Relaxed structures from a DFT study of Zr(NEtMe)4 adsorbed on hydroxylated anatase TiO2(001), with 4.7 terminal OH per nm²

They can include metastable forms and reference structures, such as a clean host or a free molecule. Learned potentials proposed many of the starting structures, and made any amorphous part.

A slab (C12H56N4O156Ti72Zr), relaxed in r2SCAN+rVV10 with the first 126 atoms held:
301
Lattice="16.0162 0 0 0 16.0162 0 0 0 36" pbc="T T F"
H 9.958 5.551 5
H 1.95 13.559 5
H 14.754 0.463 5.51
H 6.746 8.471 5.51
H 10.25 1.409 5.616
H 2.242 9.417 5.616
O 10.219 4.954 5.709
H 6.497 6.484 5.725
O 2.211 12.962 5.709
H 14.505 14.492 5.725
H 12.298 1.502 5.768
O 13.131 2.053 5.821
H 9.249 3.735 5.76
O 5.84 5.739 5.788
O 7.384 7.803 5.818
H 4.29 9.51 5.768
O 5.123 10.061 5.821
H 1.241 11.743 5.76
O 13.848 13.747 5.788
O 15.392 15.811 5.818
O 10.915 0.749 5.883
O 8.667 2.93 5.881
O 2.907 8.757 5.883
O 0.658 10.938 5.881
O 6.492 1.167 6.598
O 1.571 1.506 6.622
O 3.839 3.863 6.621
O 14.852 4.218 6.598
O 1.2 6.479 6.627
O 14.5 9.176 6.598
O 9.579 9.515 6.622
O 11.848 11.871 6.621
O 6.844 12.226 6.598
O 9.208 14.487 6.627
O 12.167 6.858 6.658
O 4.159 14.866 6.658
Ti 13.693 2.987 7.22
Ti 5.073 5.052 7.205
Ti 11.011 5.653 7.233
Ti 5.685 10.995 7.22
Ti 13.081 13.06 7.205
Ti 3.003 13.661 7.233
Ti 0.365 0.361 7.269
Ti 7.715 2.343 7.252
Ti 2.356 7.69 7.28
Ti 8.373 8.369 7.269
Ti 15.723 10.351 7.252
Ti 10.364 15.698 7.28
Ti 5.368 0.027 7.417
Ti 2.706 2.705 7.414
Ti 0.011 5.345 7.405
Ti 13.376 8.035 7.417
Ti 10.714 10.713 7.414
Ti 8.019 13.353 7.405
O 12.133 4.129 7.643
O 9.47 6.822 7.65
O 4.125 12.137 7.643
O 1.462 14.83 7.65
O 6.531 3.824 7.693
O 3.888 6.589 7.657
O 14.539 11.832 7.693
O 11.896 14.597 7.657
O 9.057 1.023 7.778
O 4.028 1.355 7.785
O 14.994 1.624 7.752
O 1.326 3.99 7.78
O 14.694 6.686 7.775
O 1.049 9.031 7.778
O 12.036 9.363 7.785
O 6.986 9.632 7.752
O 9.335 11.998 7.78
O 6.686 14.694 7.775
O 0.06 0.046 9.237
O 10.711 0.019 9.233
O 8.052 2.701 9.218
O 13.377 2.707 9.204
O 5.367 5.364 9.187
O 10.733 5.395 9.197
O 2.703 8.027 9.233
O 8.069 8.054 9.237
O 0.044 10.709 9.218
O 5.369 10.715 9.204
O 2.725 13.403 9.197
O 13.375 13.373 9.187
O 5.392 0.047 9.333
O 2.711 2.708 9.337
O 0.035 5.372 9.328
O 13.4 8.055 9.333
O 10.719 10.716 9.337
O 8.043 13.38 9.328
Ti 6.707 4.029 9.633
Ti 12.032 4.013 9.639
Ti 4.057 6.707 9.639
Ti 9.362 6.693 9.65
Ti 4.024 12.021 9.639
Ti 14.715 12.037 9.633
Ti 1.354 14.701 9.65
Ti 12.065 14.715 9.639
Ti 4.034 1.363 9.728
Ti 9.363 1.35 9.663
Ti 14.718 1.375 9.658
Ti 1.37 4.038 9.727
Ti 14.708 6.693 9.728
Ti 1.355 9.358 9.663
Ti 6.71 9.383 9.658
Ti 12.042 9.371 9.728
Ti 9.378 12.046 9.727
Ti 6.7 14.701 9.728
O 2.705 0.021 10.096
O 8.034 0.018 10.125
O 13.389 0.027 10.058
O 0.03 2.708 10.119
O 5.373 2.7 10.103
O 10.705 2.7 10.059
O 2.707 5.369 10.093
O 8.041 5.367 10.06
O 13.372 5.361 10.093
O 0.026 8.026 10.125
O 5.381 8.035 10.058
O 10.713 8.029 10.096
O 2.697 10.708 10.059
O 8.038 10.716 10.119
O 13.381 10.708 10.103
O 0.033 13.375 10.06
O 5.364 13.369 10.093
O 10.715 13.377 10.093
O 12.073 4.002 11.608
O 9.386 6.674 11.627
O 6.689 9.374 11.647
O 4.044 12.024 11.609
O 1.364 14.695 11.631
O 4.031 1.369 11.693
O 9.386 1.364 11.694
O 14.681 1.377 11.655
O 1.373 4.03 11.684
O 6.726 4.025 11.681
O 4.07 6.692 11.669
O 14.707 6.692 11.685
O 1.352 9.399 11.696
O 12.032 9.376 11.691
O 9.377 12.025 11.667
O 14.709 12.063 11.68
O 6.7 14.704 11.699
O 12.064 14.708 11.672
Ti 2.7 0.007 12.017
Ti 0.005 2.708 12.036
Ti 13.378 5.356 12.035
Ti 10.699 8.018 12.033
Ti 8.032 10.683 12.042
Ti 5.371 13.347 12.026
Ti 13.365 0.019 12.098
Ti 8.05 0.058 12.129
Ti 5.361 2.741 12.137
Ti 10.739 2.692 12.076
Ti 8.056 5.33 12.083
Ti 2.713 5.386 12.117
Ti 0.049 8.042 12.139
Ti 5.354 8.037 12.097
Ti 2.709 10.697 12.075
Ti 13.392 10.719 12.129
Ti 0.028 13.353 12.086
Ti 10.716 13.37 12.096
O 1.341 1.337 12.394
O 14.734 4.055 12.449
O 12.047 6.691 12.431
O 9.352 9.342 12.438
O 6.705 12.028 12.44
O 4.036 14.696 12.411
O 9.418 4.03 12.495
O 1.418 6.747 12.537
O 6.753 6.715 12.52
O 4.027 9.365 12.516
O 1.39 12.079 12.5
O 9.371 14.717 12.535
O 14.76 14.752 12.546
O 12.063 1.343 12.556
O 6.704 1.369 12.594
O 4.07 4.059 12.553
O 14.712 9.402 12.566
O 12.05 12.068 12.554
O 2.68 -0.001 13.965
O 16.012 2.646 13.986
O 11.024 2.994 13.978
O 2.468 5.095 14.032
O 13.352 5.331 13.996
O 8.224 5.461 14.05
O 15.785 7.798 14.046
O 10.653 7.974 13.975
O 5.504 8.173 14.045
O 8.002 10.659 13.999
O 2.951 10.977 13.987
O 10.355 13.047 13.982
O 5.314 13.316 13.977
O 13.466 0.092 14.125
O 5.176 2.561 14.11
O 13.155 10.536 14.074
O 0.147 13.455 14.088
O 7.933 15.902 14.12
Ti 1.32 1.31 14.284
Ti 4.043 14.697 14.325
Ti 14.706 4.029 14.39
Ti 12.034 6.69 14.357
Ti 6.967 6.941 14.448
Ti 9.318 9.301 14.366
Ti 6.677 11.998 14.363
Ti 6.396 1.071 14.549
Ti 12.351 1.68 14.534
Ti 9.73 4.345 14.472
Ti 1.041 6.382 14.542
Ti 14.365 9.048 14.537
Ti 4.324 9.674 14.513
Ti 11.647 11.68 14.512
Ti 1.703 12.367 14.462
Ti 9.023 14.354 14.477
Ti 14.98 14.986 14.496
Ti 3.663 3.704 14.583
O 0.174 0.129 15.102
O 2.475 2.462 15.097
O 8.147 8.12 15.148
O 7.802 13.204 15.136
O 2.839 13.575 15.131
O 5.197 15.85 15.116
O 13.584 2.821 15.195
O 10.866 5.537 15.168
O 13.146 7.851 15.163
O 10.482 10.445 15.153
O 5.535 10.845 15.18
O 15.865 5.093 15.256
H 5.28 5.452 15.73
O 6.102 5.998 15.702
O 1.879 7.103 15.805
O 11.365 1.128 15.913
O 9.177 3.295 15.887
H 2.748 8.244 15.876
O 3.404 9.05 15.879
O 1.113 11.383 15.918
O 12.192 12.634 15.915
O 10.101 14.902 15.875
H 10.844 0.273 15.958
O 7.072 1.815 16.002
H 7.836 2.454 16.025
O 15.095 9.788 15.955
H 15.834 10.452 15.99
H 13 13.217 15.976
O 14.309 14.097 15.989
H 9.842 2.616 16.115
H 10.762 14.225 16.114
O 4.072 4.382 16.217
H 1.775 10.729 16.202
H 14.936 13.516 16.438
H 4.196 1.756 16.672
H 1.219 4.324 16.719
H 15.932 2.449 17.056
H 1.615 1.948 17.227
H 3.977 6.948 17.291
H 5.845 5.511 17.457
C 0.829 2.569 17.649
H 0.713 6.733 17.64
H 5.371 0.887 17.65
C 4.365 1.317 17.652
N 1.251 3.992 17.69
H 5.479 7.751 17.73
H 3.638 0.503 17.77
H 15.283 4.674 17.795
C 4.731 7.035 18.076
Zr 3.577 4.173 18.247
H 7.764 4.458 18.252
N 5.344 5.708 18.327
C 0.182 4.773 18.388
C 0.52 6.233 18.588
H 0.62 2.231 18.664
N 4.229 2.32 18.703
H 4.256 7.419 18.975
H 15.695 6.733 19.069
C 7.27 4.485 19.226
H 1.397 6.35 19.228
H 7.004 6.626 19.235
H 6.676 3.575 19.326
H 0.004 4.277 19.343
C 6.401 5.72 19.363
H 5.693 1.466 19.919
H 3.894 15.781 19.901
C 4.65 1.806 20.004
H 2.059 3.134 20.01
H 8.043 4.476 19.994
N 3.259 4.878 20.175
H 5.937 5.764 20.347
C 3.8 0.652 20.527
H 2.744 0.927 20.571
H 4.646 2.63 20.72
C 2.316 3.916 20.735
H 4.112 6.711 20.667
H 1.38 4.403 21.04
C 3.479 5.954 21.124
H 2.52 6.449 21.348
H 4.122 0.38 21.534
H 2.722 3.385 21.604
H 5.043 4.958 22.257
C 4.122 5.517 22.44
H 3.459 4.888 23.035
H 4.369 6.393 23.042

A slab (C12H56N4O156Ti72Zr), relaxed in r2SCAN+rVV10 with the first 126 atoms held:
301
Lattice="16.0162 0 0 0 16.0162 0 0 0 36" pbc="T T F"
H 9.958 5.551 5
H 1.95 13.559 5
H 14.754 0.463 5.51
H 6.746 8.471 5.51
H 10.25 1.409 5.616
H 2.242 9.417 5.616
O 10.219 4.954 5.709
H 6.497 6.484 5.725
O 2.211 12.962 5.709
H 14.505 14.492 5.725
H 12.298 1.502 5.768
O 13.131 2.053 5.821
H 9.249 3.735 5.76
O 5.84 5.739 5.788
O 7.384 7.803 5.818
H 4.29 9.51 5.768
O 5.123 10.061 5.821
H 1.241 11.743 5.76
O 13.848 13.747 5.788
O 15.392 15.811 5.818
O 10.915 0.749 5.883
O 8.667 2.93 5.881
O 2.907 8.757 5.883
O 0.658 10.938 5.881
O 6.492 1.167 6.598
O 1.571 1.506 6.622
O 3.839 3.863 6.621
O 14.852 4.218 6.598
O 1.2 6.479 6.627
O 14.5 9.176 6.598
O 9.579 9.515 6.622
O 11.848 11.871 6.621
O 6.844 12.226 6.598
O 9.208 14.487 6.627
O 12.167 6.858 6.658
O 4.159 14.866 6.658
Ti 13.693 2.987 7.22
Ti 5.073 5.052 7.205
Ti 11.011 5.653 7.233
Ti 5.685 10.995 7.22
Ti 13.081 13.06 7.205
Ti 3.003 13.661 7.233
Ti 0.365 0.361 7.269
Ti 7.715 2.343 7.252
Ti 2.356 7.69 7.28
Ti 8.373 8.369 7.269
Ti 15.723 10.351 7.252
Ti 10.364 15.698 7.28
Ti 5.368 0.027 7.417
Ti 2.706 2.705 7.414
Ti 0.011 5.345 7.405
Ti 13.376 8.035 7.417
Ti 10.714 10.713 7.414
Ti 8.019 13.353 7.405
O 12.133 4.129 7.643
O 9.47 6.822 7.65
O 4.125 12.137 7.643
O 1.462 14.83 7.65
O 6.531 3.824 7.693
O 3.888 6.589 7.657
O 14.539 11.832 7.693
O 11.896 14.597 7.657
O 9.057 1.023 7.778
O 4.028 1.355 7.785
O 14.994 1.624 7.752
O 1.326 3.99 7.78
O 14.694 6.686 7.775
O 1.049 9.031 7.778
O 12.036 9.363 7.785
O 6.986 9.632 7.752
O 9.335 11.998 7.78
O 6.686 14.694 7.775
O 0.06 0.046 9.237
O 10.711 0.019 9.233
O 8.052 2.701 9.218
O 13.377 2.707 9.204
O 5.367 5.364 9.187
O 10.733 5.395 9.197
O 2.703 8.027 9.233
O 8.069 8.054 9.237
O 0.044 10.709 9.218
O 5.369 10.715 9.204
O 2.725 13.403 9.197
O 13.375 13.373 9.187
O 5.392 0.047 9.333
O 2.711 2.708 9.337
O 0.035 5.372 9.328
O 13.4 8.055 9.333
O 10.719 10.716 9.337
O 8.043 13.38 9.328
Ti 6.707 4.029 9.633
Ti 12.032 4.013 9.639
Ti 4.057 6.707 9.639
Ti 9.362 6.693 9.65
Ti 4.024 12.021 9.639
Ti 14.715 12.037 9.633
Ti 1.354 14.701 9.65
Ti 12.065 14.715 9.639
Ti 4.034 1.363 9.728
Ti 9.363 1.35 9.663
Ti 14.718 1.375 9.658
Ti 1.37 4.038 9.727
Ti 14.708 6.693 9.728
Ti 1.355 9.358 9.663
Ti 6.71 9.383 9.658
Ti 12.042 9.371 9.728
Ti 9.378 12.046 9.727
Ti 6.7 14.701 9.728
O 2.705 0.021 10.096
O 8.034 0.018 10.125
O 13.389 0.027 10.058
O 0.03 2.708 10.119
O 5.373 2.7 10.103
O 10.705 2.7 10.059
O 2.707 5.369 10.093
O 8.041 5.367 10.06
O 13.372 5.361 10.093
O 0.026 8.026 10.125
O 5.381 8.035 10.058
O 10.713 8.029 10.096
O 2.697 10.708 10.059
O 8.038 10.716 10.119
O 13.381 10.708 10.103
O 0.033 13.375 10.06
O 5.364 13.369 10.093
O 10.715 13.377 10.093
O 14.708 1.371 11.636
O 12.052 4.006 11.633
O 4.018 6.719 11.649
O 9.348 6.719 11.645
O 4.034 12.038 11.611
O 1.366 14.691 11.642
O 4.03 1.376 11.692
O 9.367 1.378 11.691
O 1.379 4.016 11.667
O 6.742 4.003 11.661
O 14.695 6.702 11.697
O 6.723 9.34 11.675
O 1.379 9.381 11.691
O 12.046 9.366 11.675
O 9.382 12.057 11.694
O 14.715 12.051 11.675
O 6.711 14.667 11.674
O 12.074 14.714 11.672
Ti 2.699 0.004 12.029
Ti 0.023 2.692 12.04
Ti 13.349 5.365 12.036
Ti 5.384 13.331 12.04
Ti 8.033 0.041 12.097
Ti 13.391 0.033 12.092
Ti 5.386 2.726 12.114
Ti 10.716 2.674 12.095
Ti 8.045 5.343 12.069
Ti 2.712 5.368 12.088
Ti 5.339 8.033 12.072
Ti 0.059 8.052 12.11
Ti 10.637 8.087 12.057
Ti 8.107 10.631 12.071
Ti 2.705 10.722 12.081
Ti 13.38 10.708 12.109
Ti 0.008 13.356 12.089
Ti 10.739 13.39 12.109
O 1.366 1.359 12.419
O 14.714 4.041 12.428
O 6.663 6.661 12.447
O 12.013 6.727 12.442
O 4.063 14.7 12.418
O 6.689 1.374 12.539
O 12.055 1.366 12.544
O 9.455 4.072 12.489
O 1.372 6.692 12.513
O 4.055 9.397 12.501
O 9.422 9.404 12.459
O 14.747 9.381 12.533
O 6.715 11.979 12.463
O 1.372 12.079 12.534
O 12.055 12.065 12.541
O 9.392 14.733 12.518
O 14.761 14.728 12.539
O 4.081 4.074 12.557
O 2.699 0.008 13.96
O 13.643 0.265 14.005
O 0.013 2.678 13.995
O 2.379 5.054 13.98
O 13.316 5.321 13.971
O 8.099 5.38 14.004
O 13.144 10.46 14.006
O 2.956 10.976 13.981
O 5.34 13.313 13.995
O 7.735 15.764 13.974
O 5.248 2.586 14.111
O 10.784 2.778 14.103
O 15.967 7.888 14.084
O 5.297 7.984 14.078
O 10.703 8.106 14.088
O 8.168 10.729 14.077
O 10.585 13.289 14.104
O 0.085 13.43 14.154
Ti 1.38 1.362 14.332
Ti 14.688 4.02 14.342
Ti 12.042 6.73 14.316
Ti 6.721 11.995 14.34
Ti 4.051 14.7 14.332
Ti 6.846 6.875 14.382
Ti 9.052 14.421 14.45
Ti 6.381 1.048 14.502
Ti 12.361 1.65 14.528
Ti 3.704 3.726 14.522
Ti 9.665 4.325 14.462
Ti 1.034 6.351 14.471
Ti 14.427 9.078 14.488
Ti 4.294 9.651 14.489
Ti 11.809 11.774 14.535
Ti 1.68 12.361 14.499
Ti 15.043 15.029 14.511
O 8.027 8.093 14.671
Ti 9.384 9.373 14.717
O 10.83 5.506 15.048
O 0.242 0.158 15.113
O 2.543 2.481 15.14
O 13.517 2.876 15.148
O 15.816 5.212 15.122
O 13.266 7.811 15.072
O 5.579 10.758 15.069
O 7.854 13.246 15.062
O 2.831 13.573 15.111
O 5.171 15.875 15.133
O 10.672 10.628 15.393
O 12.728 12.475 15.834
O 9.56 15.556 15.821
O 7.362 1.623 15.881
O 4.218 4.691 15.919
O 2.092 6.9 15.876
O 3.354 9.151 15.927
O 15.156 9.88 15.857
H 8.887 0.224 16.008
H 10.948 0.225 15.984
O 11.806 0.746 15.962
H 7.876 2.47 15.99
H 5.071 5.223 16.021
O 6.402 5.971 15.98
H 2.824 8.307 15.99
H 15.937 10.499 15.953
O 1.226 11.327 15.956
H 13.304 13.289 15.985
O 14.056 14.592 16.017
O 8.821 3.756 16.052
H 2.769 6.239 16.118
H 7.044 5.292 16.235
H 1.898 10.654 16.18
H 13.387 15.258 16.261
H 9.978 7.13 16.546
H 7.967 11.506 16.465
H 9.774 12.75 16.628
H 7.024 9.098 16.664
H 9.401 3.649 16.815
N 9.13 9.066 16.833
H 11.981 7.024 17.049
H 8.27 7.129 16.961
C 9.223 7.626 17.15
H 10.94 13.915 17.237
C 7.8 9.522 17.314
H 14.263 8.084 17.423
C 7.646 11.025 17.387
C 10.19 13.177 17.542
H 6.603 11.285 17.57
Zr 10.891 10.157 17.855
H 13.077 6.035 18.002
C 12.514 6.97 17.997
N 12.796 9.443 18.036
H 14.651 10.45 18.019
H 9.375 13.723 18.044
H 9.475 7.496 18.209
C 13.449 8.15 18.154
H 8.253 11.475 18.175
H 7.637 9.087 18.306
H 13.268 11.479 18.345
N 10.744 12.141 18.378
C 13.687 10.49 18.533
H 11.772 6.931 18.796
H 13.065 13.504 18.98
H 13.935 8.086 19.142
H 11.776 14.694 19.167
H 13.867 10.38 19.614
C 12.205 13.786 19.592
C 11.179 12.656 19.671
N 10.411 9.499 19.779
H 8.601 10.546 19.785
H 8.083 8.076 20.23
H 11.595 11.826 20.249
H 10.303 13.022 20.233
H 12.275 8.689 20.313
C 9.197 9.933 20.461
H 12.566 14.03 20.593
C 11.273 8.805 20.718
H 10.902 7.805 20.984
C 8.324 8.803 21.008
H 9.472 10.593 21.301
H 7.387 9.205 21.4
H 11.353 9.37 21.66
H 8.818 8.27 21.82

A slab (C12H56N4O156Ti72Zr), relaxed in r2SCAN+rVV10 with the first 126 atoms held:
301
Lattice="16.0162 0 0 0 16.0162 0 0 0 36" pbc="T T F"
H 9.958 5.551 5
H 1.95 13.559 5
H 14.754 0.463 5.51
H 6.746 8.471 5.51
H 10.25 1.409 5.616
H 2.242 9.417 5.616
O 10.219 4.954 5.709
H 6.497 6.484 5.725
O 2.211 12.962 5.709
H 14.505 14.492 5.725
H 12.298 1.502 5.768
O 13.131 2.053 5.821
H 9.249 3.735 5.76
O 5.84 5.739 5.788
O 7.384 7.803 5.818
H 4.29 9.51 5.768
O 5.123 10.061 5.821
H 1.241 11.743 5.76
O 13.848 13.747 5.788
O 15.392 15.811 5.818
O 10.915 0.749 5.883
O 8.667 2.93 5.881
O 2.907 8.757 5.883
O 0.658 10.938 5.881
O 6.492 1.167 6.598
O 1.571 1.506 6.622
O 3.839 3.863 6.621
O 14.852 4.218 6.598
O 1.2 6.479 6.627
O 14.5 9.176 6.598
O 9.579 9.515 6.622
O 11.848 11.871 6.621
O 6.844 12.226 6.598
O 9.208 14.487 6.627
O 12.167 6.858 6.658
O 4.159 14.866 6.658
Ti 13.693 2.987 7.22
Ti 5.073 5.052 7.205
Ti 11.011 5.653 7.233
Ti 5.685 10.995 7.22
Ti 13.081 13.06 7.205
Ti 3.003 13.661 7.233
Ti 0.365 0.361 7.269
Ti 7.715 2.343 7.252
Ti 2.356 7.69 7.28
Ti 8.373 8.369 7.269
Ti 15.723 10.351 7.252
Ti 10.364 15.698 7.28
Ti 5.368 0.027 7.417
Ti 2.706 2.705 7.414
Ti 0.011 5.345 7.405
Ti 13.376 8.035 7.417
Ti 10.714 10.713 7.414
Ti 8.019 13.353 7.405
O 12.133 4.129 7.643
O 9.47 6.822 7.65
O 4.125 12.137 7.643
O 1.462 14.83 7.65
O 6.531 3.824 7.693
O 3.888 6.589 7.657
O 14.539 11.832 7.693
O 11.896 14.597 7.657
O 9.057 1.023 7.778
O 4.028 1.355 7.785
O 14.994 1.624 7.752
O 1.326 3.99 7.78
O 14.694 6.686 7.775
O 1.049 9.031 7.778
O 12.036 9.363 7.785
O 6.986 9.632 7.752
O 9.335 11.998 7.78
O 6.686 14.694 7.775
O 0.06 0.046 9.237
O 10.711 0.019 9.233
O 8.052 2.701 9.218
O 13.377 2.707 9.204
O 5.367 5.364 9.187
O 10.733 5.395 9.197
O 2.703 8.027 9.233
O 8.069 8.054 9.237
O 0.044 10.709 9.218
O 5.369 10.715 9.204
O 2.725 13.403 9.197
O 13.375 13.373 9.187
O 5.392 0.047 9.333
O 2.711 2.708 9.337
O 0.035 5.372 9.328
O 13.4 8.055 9.333
O 10.719 10.716 9.337
O 8.043 13.38 9.328
Ti 6.707 4.029 9.633
Ti 12.032 4.013 9.639
Ti 4.057 6.707 9.639
Ti 9.362 6.693 9.65
Ti 4.024 12.021 9.639
Ti 14.715 12.037 9.633
Ti 1.354 14.701 9.65
Ti 12.065 14.715 9.639
Ti 4.034 1.363 9.728
Ti 9.363 1.35 9.663
Ti 14.718 1.375 9.658
Ti 1.37 4.038 9.727
Ti 14.708 6.693 9.728
Ti 1.355 9.358 9.663
Ti 6.71 9.383 9.658
Ti 12.042 9.371 9.728
Ti 9.378 12.046 9.727
Ti 6.7 14.701 9.728
O 2.705 0.021 10.096
O 8.034 0.018 10.125
O 13.389 0.027 10.058
O 0.03 2.708 10.119
O 5.373 2.7 10.103
O 10.705 2.7 10.059
O 2.707 5.369 10.093
O 8.041 5.367 10.06
O 13.372 5.361 10.093
O 0.026 8.026 10.125
O 5.381 8.035 10.058
O 10.713 8.029 10.096
O 2.697 10.708 10.059
O 8.038 10.716 10.119
O 13.381 10.708 10.103
O 0.033 13.375 10.06
O 5.364 13.369 10.093
O 10.715 13.377 10.093
O 12.045 4.005 11.635
O 9.378 6.699 11.603
O 4.054 12.017 11.61
O 1.36 14.704 11.636
O 4.045 1.36 11.689
O 9.395 1.35 11.688
O 14.699 1.36 11.662
O 1.373 4.022 11.666
O 6.71 4.045 11.684
O 4.037 6.709 11.669
O 14.687 6.716 11.696
O 1.367 9.386 11.696
O 6.687 9.373 11.663
O 12.049 9.366 11.694
O 9.392 12.009 11.654
O 14.731 12.042 11.681
O 6.692 14.711 11.694
O 12.063 14.709 11.674
Ti 2.708 0.011 12.027
Ti 0.023 2.679 12.033
Ti 13.345 5.37 12.03
Ti 10.702 8.022 12.036
Ti 8.032 10.684 12.044
Ti 5.371 13.354 12.033
Ti 13.357 0.021 12.111
Ti 8.046 0.062 12.115
Ti 5.395 2.73 12.125
Ti 10.696 2.703 12.117
Ti 2.708 5.368 12.091
Ti 8.064 5.361 12.08
Ti 5.359 8.016 12.105
Ti 0.042 8.064 12.126
Ti 2.725 10.703 12.088
Ti 13.405 10.714 12.127
Ti 0.031 13.36 12.095
Ti 10.726 13.354 12.078
O 1.38 1.369 12.421
O 14.738 4.055 12.412
O 12.008 6.67 12.436
O 9.364 9.353 12.441
O 6.72 12.046 12.442
O 4.033 14.694 12.426
O 9.366 4.01 12.504
O 4.05 4.053 12.54
O 1.357 6.706 12.527
O 6.708 6.719 12.518
O 1.398 12.074 12.508
O 12.079 12.06 12.534
O 9.368 14.693 12.493
O 6.717 1.374 12.569
O 12.069 1.358 12.57
O 4.043 9.364 12.553
O 14.718 9.371 12.586
O 14.754 14.744 12.551
O 8.377 5.724 13.947
O 10.343 12.999 13.941
O 2.704 0.022 13.974
O 0.013 2.672 13.991
O 2.39 5.073 13.982
O 13.351 5.331 13.974
O 10.679 8.001 13.989
O 8.07 10.73 13.993
O 2.988 11.004 13.989
O 5.341 13.34 13.985
O 13.44 0.07 14.131
O 5.209 2.569 14.083
O 10.851 2.824 14.078
O 15.946 7.897 14.119
O 5.471 8.112 14.115
O 13.196 10.554 14.08
O 0.158 13.466 14.092
O 7.942 15.896 14.09
Ti 1.377 1.357 14.33
Ti 14.71 4.035 14.303
Ti 4.063 14.721 14.348
Ti 12.024 6.687 14.386
Ti 9.376 9.364 14.37
Ti 6.719 12.04 14.368
Ti 9.057 14.371 14.409
Ti 3.698 3.722 14.511
Ti 9.683 4.383 14.531
Ti 1.038 6.37 14.476
Ti 7.039 7.016 14.472
Ti 4.35 9.691 14.524
Ti 11.695 11.713 14.495
Ti 1.72 12.379 14.47
Ti 15.002 15.002 14.506
Ti 6.421 1.086 14.555
Ti 12.302 1.643 14.551
Ti 14.394 9.066 14.573
O 13.516 2.818 15.038
O 0.192 0.149 15.076
O 2.518 2.494 15.144
O 15.837 5.198 15.112
O 8.163 8.242 15.149
O 5.585 10.847 15.149
O 2.855 13.589 15.137
O 5.222 15.867 15.136
O 10.948 5.539 15.249
O 13.208 7.838 15.155
O 10.55 10.482 15.177
O 7.845 13.245 15.15
O 10.311 15.011 15.606
O 8.748 3.781 15.808
O 6.533 5.874 15.831
O 12.239 12.763 15.831
H 10.967 14.323 15.847
H 7.812 2.629 15.935
O 4.256 4.689 15.896
O 2.108 6.911 15.876
O 3.398 9.142 15.922
O 1.136 11.378 15.908
H 11.039 0.271 16.038
O 7.17 1.835 15.95
H 5.132 5.172 15.953
H 7.192 5.172 16.005
H 2.854 8.305 15.975
O 15.077 9.823 16.006
H 15.822 10.48 16.034
H 13.083 13.286 15.968
O 14.348 14.184 16.05
H 2.793 6.254 16.106
O 11.625 1.079 16.217
H 1.803 10.733 16.204
H 14.989 13.752 16.628
H 12.639 4.109 16.831
H 14.08 1.92 16.978
H 10.283 3.062 17.129
H 8.892 0.311 17.364
H 15.249 0.673 17.37
H 9.516 13.864 17.739
C 14.617 1.455 17.802
C 12.604 4.349 17.894
H 10.613 5.162 17.901
H 13.055 5.334 18.026
H 7.605 15.362 18.047
N 10.467 3.077 18.135
H 15.282 2.22 18.236
C 8.605 15.75 18.248
H 8.475 2.394 18.34
H 11.781 13.184 18.322
H 13.22 3.628 18.437
C 11.177 4.362 18.392
C 9.586 14.63 18.525
Zr 11.658 1.009 18.597
H 8.675 4.128 18.571
N 10.953 15.105 18.629
N 13.695 0.933 18.794
C 9.127 3.152 18.763
C 11.837 14.02 19.031
H 8.53 0.405 19.106
H 12.871 14.358 19.066
H 0.259 15.77 19.132
H 15.001 14.546 19.162
H 11.14 4.542 19.467
H 9.304 14.12 19.461
C 15.434 15.386 19.71
H 9.224 2.995 19.836
C 14.387 0.448 19.983
H 11.564 13.636 20.025
H 14.883 1.292 20.491
H 12.473 3.005 20.546
N 11.24 1.33 20.603
H 13.638 0.059 20.676
H 15.829 15.005 20.654
H 9.897 15.779 20.938
C 11.77 2.527 21.241
H 10.962 3.258 21.423
C 10.339 0.602 21.472
H 9.52 1.243 21.84
H 10.846 0.197 22.357
H 13.274 1.537 22.46
C 12.497 2.295 22.566
H 12.967 3.223 22.896
H 11.812 1.977 23.352
